Relaxed structures: Fm-3m ZrO2(110) on I-42d CuGaS2(110)

2 cells of ZrO2(110) on 1 of CuGaS2(110), with [1-12] along [1-11]; the film is strained by +4.4% and +3.0% in the plane and −2.9% along its normal. The learned potential PET-MAD placed the film on the substrate, for up to three pairs of terminations. DFT then relaxed up to 6 Å on each side of the interface, with the rest of the substrate held and the rest of the film rigid, and the same atoms of each slab alone.

The interface (12 Cu, 12 Ga, 44 O, 24 S and 22 Zr atoms), relaxed in r2SCAN+rVV10:
114
Lattice="6.4373 0 0 -2.0646 6.0972 0 0 0 53.76" pbc="T T F"
S 3.248 2.337 6.604
S -1.048 5.406 6.928
Ga 2.928 0.373 7.449
Cu 5.068 3.237 7.457
Cu 2.353 2.87 8.626
S 0.088 2.283 8.836
S 2.195 5.25 8.804
Ga 4.312 6.092 8.801
S 3.263 2.287 10.67
Ga -1.013 3.061 10.68
S -1.018 5.346 10.687
Cu 1.143 6.093 10.665
Cu 0 0 12.556
S 0.029 2.285 12.558
Ga 2.186 3.049 12.556
S 2.218 5.337 12.554
Ga 3.219 0 14.432
S 3.25 2.288 14.434
Cu -1.032 3.049 14.432
S -1.003 5.334 14.43
Ga 0 0 16.308
S 0.031 2.288 16.306
Cu 2.186 3.049 16.308
S 2.216 5.334 16.309
Cu 3.219 0 18.183
S 3.248 2.285 18.182
Ga -1.032 3.049 18.183
S -1.001 5.337 18.185
Cu 0 0 20.059
S 0.029 2.285 20.061
Ga 2.186 3.049 20.059
S 2.218 5.337 20.057
Ga 3.219 0 21.935
S 3.25 2.288 21.937
Cu -1.032 3.049 21.935
S -1.003 5.334 21.933
S 0.048 2.278 23.779
Cu 2.208 3.034 23.846
S 2.227 5.325 23.793
Ga -2.058 6.089 23.821
Cu 3.224 0.038 25.62
Ga 5.389 3.042 25.618
S -0.965 5.322 25.69
S 3.239 2.313 25.76
S 0.086 2.232 27.437
S 2.251 5.43 27.479
Ga 2.189 3.206 27.65
Cu -1.936 5.974 27.612
O 3.005 2.687 29.254
O -1.182 5.727 29.482
Zr 5.268 2.961 29.737
Zr 0.975 5.97 29.714
O 0.674 3.97 29.801
O 4.867 1.021 29.873
Zr 6.213 0.039 31.189
Zr 2.004 3.076 31.221
O 2.318 0.9 31.304
O 4.354 3.816 31.289
O 2.228 5.212 31.326
O 0.063 2.169 31.359
O 0.711 4.043 33.05
O -1.318 5.653 33.002
Zr 3.019 0.032 33.103
O 4.954 0.997 33.08
O 2.932 2.622 33.05
Zr 5.205 3.069 33.11
Zr 6.31 0.085 34.805
O 2.014 0.857 34.805
O -0.083 2.361 34.805
Zr 2.059 3.133 34.805
O 4.201 3.905 34.805
O 2.103 5.41 34.805
Zr 3.091 0.085 36.549
O 5.233 0.857 36.549
O 3.135 2.361 36.549
Zr 5.277 3.133 36.549
O 0.982 3.905 36.549
O -1.116 5.41 36.549
Zr 6.31 0.085 38.293
O 2.014 0.857 38.294
O -0.083 2.361 38.293
Zr 2.059 3.133 38.293
O 4.201 3.905 38.294
O 2.103 5.41 38.293
Zr 3.091 0.085 40.038
O 5.233 0.857 40.038
O 3.135 2.361 40.038
Zr 5.277 3.133 40.038
O 0.982 3.905 40.038
O -1.116 5.41 40.038
Zr 6.31 0.085 41.782
O 2.014 0.857 41.783
O -0.083 2.361 41.782
Zr 2.059 3.133 41.782
O 4.201 3.905 41.783
O 2.103 5.41 41.782
Zr 3.116 0.06 43.412
O 3.465 2.121 43.44
Zr 5.302 3.108 43.412
O -0.786 5.169 43.44
O 5.551 0.635 43.608
O 1.3 3.684 43.608
O -0.43 2.619 45.339
O 1.756 5.667 45.339
O 1.634 1.124 45.395
O 3.82 4.173 45.395
Zr 6.051 0.268 45.641
Zr 1.8 3.317 45.641
Zr 2.772 0.3 46.849
Zr 4.959 3.348 46.849
O 4.986 1.051 47.141
O 0.735 4.1 47.141
O 2.997 2.453 47.161
O -1.254 5.501 47.161

The strained slab of Fm-3m ZrO2(110) alone (44 O and 22 Zr atoms), relaxed in r2SCAN+rVV10:
66
Lattice="6.4373 0 0 -2.0646 6.0972 0 0 0 30.72" pbc="T T F"
O 3.192 2.711 6.525
O -1.06 5.757 6.526
O 4.959 0.87 6.567
O 0.708 3.918 6.567
Zr 5.259 2.922 6.798
Zr 1.009 5.969 6.798
Zr 2.022 3.037 8.11
Zr 4.208 6.086 8.11
O 0.064 2.11 8.288
O 2.25 5.159 8.288
O 2.389 0.847 8.36
O 4.575 3.895 8.361
O 2.901 2.741 10.024
O -1.349 5.791 10.024
O 4.883 1.017 10.118
O 0.632 4.066 10.118
Zr 5.174 3.033 10.175
Zr 0.923 6.082 10.175
Zr 6.324 0.082 11.842
O 2.029 0.854 11.842
O -0.069 2.358 11.842
Zr 2.073 3.131 11.842
O 4.215 3.903 11.842
O 2.118 5.407 11.842
Zr 3.106 0.082 13.586
O 5.248 0.854 13.587
O 3.15 2.358 13.586
Zr 5.292 3.131 13.586
O 0.997 3.903 13.587
O -1.101 5.407 13.586
Zr 6.324 0.082 15.331
O 2.029 0.854 15.331
O -0.069 2.358 15.331
Zr 2.073 3.131 15.331
O 4.215 3.903 15.331
O 2.118 5.407 15.331
Zr 3.106 0.082 17.075
O 5.248 0.854 17.075
O 3.15 2.358 17.075
Zr 5.292 3.131 17.075
O 0.997 3.903 17.075
O -1.101 5.407 17.075
Zr 6.324 0.082 18.819
O 2.029 0.854 18.82
O -0.069 2.358 18.819
Zr 2.073 3.131 18.819
O 4.215 3.903 18.82
O 2.118 5.407 18.819
Zr 3.131 0.057 20.449
Zr 5.317 3.106 20.449
O 3.48 2.118 20.477
O -0.771 5.167 20.477
O 5.566 0.633 20.645
O 1.315 3.682 20.645
O 1.648 1.121 22.432
O -0.416 2.616 22.376
O 3.835 4.17 22.432
O 1.771 5.665 22.376
Zr 6.066 0.266 22.679
Zr 1.815 3.314 22.679
Zr 2.787 0.297 23.887
Zr 4.973 3.346 23.887
O 5.001 1.049 24.178
O 3.012 2.45 24.199
O 0.75 4.097 24.178
O -1.239 5.499 24.199
